Relaxed structures: Si0.09375Ge0.90625/Ge0.875Sn0.125 on Ge(001)

Each layer is strained to the substrate's lattice, and an alloy is one quasirandom cell.

A superlattice of the two layers (Ge85Si6Sn5), relaxed in r2SCAN:
96
Lattice="7.9903 0 0 0 7.9903 0 0 0 34.4045" pbc="T T T"
Ge 7.978 3.985 0.649
Si 0.012 0.008 0.685
Ge 4.009 4.083 0.718
Ge 3.978 7.907 0.756
Ge 6.034 0.011 2.104
Ge 1.982 4.012 2.078
Ge 6.01 3.987 2.119
Si 1.956 7.976 2.064
Ge 1.996 1.968 3.449
Si 5.995 1.995 3.481
Ge 1.965 6.025 3.482
Ge 6.022 5.998 3.521
Ge 4.018 1.989 4.862
Ge 7.968 1.994 4.866
Ge 0.007 5.996 4.941
Ge 3.987 6 4.886
Ge 3.999 0.005 6.305
Ge 7.989 0.016 6.321
Ge 0.003 3.979 6.315
Ge 3.995 3.99 6.299
Ge 2.003 0.009 7.724
Ge 5.991 0.003 7.729
Ge 1.998 3.986 7.728
Ge 5.996 3.991 7.735
Ge 1.998 1.994 9.147
Ge 1.996 5.995 9.143
Ge 5.998 1.989 9.155
Ge 6 6 9.151
Ge 0.009 1.966 10.579
Ge 3.992 1.993 10.554
Ge 0.005 6.022 10.585
Ge 3.997 5.996 10.562
Si 0.027 0.004 11.985
Ge 3.971 0.007 11.983
Ge 0 3.989 11.97
Ge 4.001 3.986 11.965
Si 1.975 0.002 13.346
Ge 6.02 0.031 13.356
Ge 2.003 3.99 13.376
Ge 5.993 3.962 13.393
Ge 2.004 6.027 14.747
Ge 1.992 1.96 14.762
Si 6 1.983 14.772
Ge 5.988 6.004 14.753
Ge 7.986 6.001 16.144
Ge 4.027 1.976 16.159
Ge 7.961 1.984 16.174
Ge 4.002 6.009 16.183
Ge 4.009 0.003 17.622
Ge 4.011 3.987 17.574
Ge 7.975 4.017 17.557
Ge 7.98 7.962 17.59
Ge 1.986 4.013 18.949
Ge 6.006 4.007 19.021
Ge 1.984 7.968 19.01
Ge 6.011 7.97 19.046
Ge 1.913 2.024 20.334
Ge 6.081 1.999 20.427
Ge 2.011 5.959 20.44
Ge 5.983 5.982 20.498
Ge 0.05 2.02 21.881
Sn 3.951 2.014 21.892
Ge 0.027 5.967 21.875
Ge 3.971 5.959 21.936
Ge 0.103 7.979 23.257
Ge 0.027 4.006 23.351
Ge 3.871 7.91 23.379
Ge 3.978 4.055 23.473
Sn 6.018 0.05 24.78
Ge 6.033 3.968 24.797
Ge 1.966 4.027 24.877
Ge 1.95 7.951 24.865
Ge 1.916 1.995 26.25
Ge 6.087 2.095 26.324
Ge 1.974 5.987 26.373
Sn 5.989 5.92 26.464
Ge 0.027 2.023 27.81
Sn 3.98 2.021 27.822
Ge 0.103 5.979 27.91
Ge 3.871 5.971 27.937
Ge 0.024 0.007 29.259
Ge 0.045 3.997 29.304
Ge 3.948 4.056 29.43
Ge 3.971 7.93 29.372
Ge 6.034 4.03 30.743
Ge 6.029 7.958 30.711
Ge 1.951 4.007 30.826
Ge 1.96 7.984 30.764
Ge 6.084 1.984 32.098
Ge 1.903 1.982 32.165
Ge 1.965 6.013 32.243
Ge 6.025 6.01 32.214
Sn 4.009 1.988 33.63
Ge 7.975 1.957 33.648
Ge 4.003 6.009 33.633
Ge 7.981 6.032 33.693
